Relaxed point defects in CoPt4 (I4/mmm)

Each is one defect in a periodic cell, named by the atoms that it adds and removes. Nearby atoms may have rearranged, and its site needn't be the most stable one. Unless it was free, the lattice is the bulk crystal's, which may come from another functional.

One Co vacancy (Co11Pt48, net moment 37.5 μB), relaxed in r2SCAN:
59
Lattice="5.4521 8.1781 0 5.4521 -8.1781 0 -1.363 4.0891 -9.7771" pbc="T T T"
Co 4.091 6.838 -9.775
Co 4.09 9.489 -9.774
Pt 5.434 -2.744 -8.045
Pt 2.721 -0.002 -7.977
Pt 5.454 -0.001 -7.978
Pt -0.017 2.747 -8.033
Pt 2.723 2.725 -7.986
Pt 5.457 2.724 -7.987
Pt 8.201 2.745 -8.046
Pt 5.458 5.449 -7.976
Pt 8.201 5.431 -8.048
Pt 2.724 5.452 -7.986
Pt 2.725 8.178 -7.976
Pt 5.457 8.178 -7.975
Pt 4.089 -4.089 -5.964
Pt 4.087 -1.371 -5.924
Pt 6.813 -1.368 -5.914
Pt 1.356 1.365 -5.903
Pt 4.087 1.36 -5.908
Pt 6.821 1.368 -5.915
Pt 1.359 4.089 -5.921
Pt 4.089 4.088 -5.904
Pt 6.825 4.088 -5.922
Pt 4.093 6.821 -5.896
Pt 6.816 6.813 -5.903
Pt 4.092 9.545 -5.913
Pt 5.449 -5.456 -3.864
Pt 2.725 -2.724 -3.874
Pt 5.448 -2.732 -3.881
Pt 2.716 0.001 -3.855
Pt 5.453 0.001 -3.873
Pt 8.183 0 -3.856
Pt 2.72 2.721 -3.862
Pt 5.454 2.729 -3.869
Pt 8.185 2.724 -3.874
Pt 2.728 5.457 -3.863
Pt 5.455 5.46 -3.854
Pt 5.453 8.178 -3.813
Pt 4.085 -4.089 -1.802
Pt 6.816 -4.089 -1.802
Pt 4.083 -1.36 -1.801
Pt 6.817 -1.363 -1.791
Pt 4.084 1.365 -1.79
Pt 6.818 1.364 -1.791
Pt 4.087 4.09 -1.799
Pt 6.82 4.091 -1.8
Pt 1.34 -1.342 -1.729
Pt 1.34 1.345 -1.731
Pt 9.559 1.342 -1.744
Pt 4.107 6.833 -1.732
Co 5.451 -5.4 -0.003
Co 2.713 -2.719 0
Co 5.451 -2.749 -0.002
Co 8.19 -2.724 0
Co 2.767 -0.002 0.001
Co 5.452 0 0
Co 8.137 0.002 -0.001
Co 2.714 2.724 0
Co 8.191 2.719 0

One Pt vacancy (Co12Pt47, net moment 39.6 μB), relaxed in r2SCAN:
59
Lattice="5.4521 8.1781 0 5.4521 -8.1781 0 -1.363 4.0891 -9.7771" pbc="T T T"
Co 4.085 -4.09 -9.751
Co 1.358 1.377 -9.774
Co 6.84 1.384 -9.767
Co 1.354 4.094 -9.772
Co 4.088 4.093 -9.772
Co 6.83 4.087 -9.773
Co 1.353 6.794 -9.767
Co 4.082 6.823 -9.774
Co 6.845 6.799 -9.775
Co 4.079 9.553 -9.772
Pt 2.728 -0.009 -7.974
Pt 5.45 -0.009 -7.983
Pt 2.716 2.724 -7.985
Pt 5.461 2.725 -7.987
Pt 2.717 5.451 -7.981
Pt 5.465 5.452 -7.988
Pt 2.727 8.185 -7.974
Pt 5.452 8.186 -7.986
Pt 5.434 -2.741 -7.948
Pt -0.015 2.741 -7.949
Pt 8.196 2.742 -7.94
Pt 8.195 5.436 -7.943
Pt 4.091 -1.427 -5.909
Pt 6.806 -1.37 -5.91
Pt 1.356 1.37 -5.912
Pt 4.091 1.373 -5.911
Pt 6.821 1.371 -5.909
Pt 1.312 4.089 -5.909
Pt 4.09 4.086 -5.913
Pt 6.862 4.088 -5.905
Pt 4.09 6.803 -5.915
Pt 6.824 6.807 -5.911
Pt 4.089 9.604 -5.913
Pt 5.424 -5.426 -3.924
Pt 2.753 -2.752 -3.917
Pt 5.427 -2.748 -3.912
Pt 2.728 -0.013 -3.871
Pt 5.454 -0.012 -3.869
Pt 8.178 0.012 -3.872
Pt 2.711 2.725 -3.868
Pt 5.465 2.723 -3.861
Pt 8.202 2.751 -3.916
Pt 2.712 5.454 -3.868
Pt 5.466 5.456 -3.869
Pt 5.452 8.192 -3.883
Pt 4.086 -4.091 -1.819
Pt 6.81 -4.092 -1.8
Pt 1.356 -1.357 -1.783
Pt 4.087 -1.369 -1.801
Pt 6.82 -1.363 -1.776
Pt 1.362 1.36 -1.786
Pt 4.087 1.36 -1.792
Pt 6.814 1.363 -1.776
Pt 9.545 1.366 -1.812
Pt 4.084 4.092 -1.793
Pt 6.821 4.092 -1.797
Pt 4.094 6.824 -1.799
Co 5.44 -5.462 -0.001
Co 5.442 -2.74 -0.003
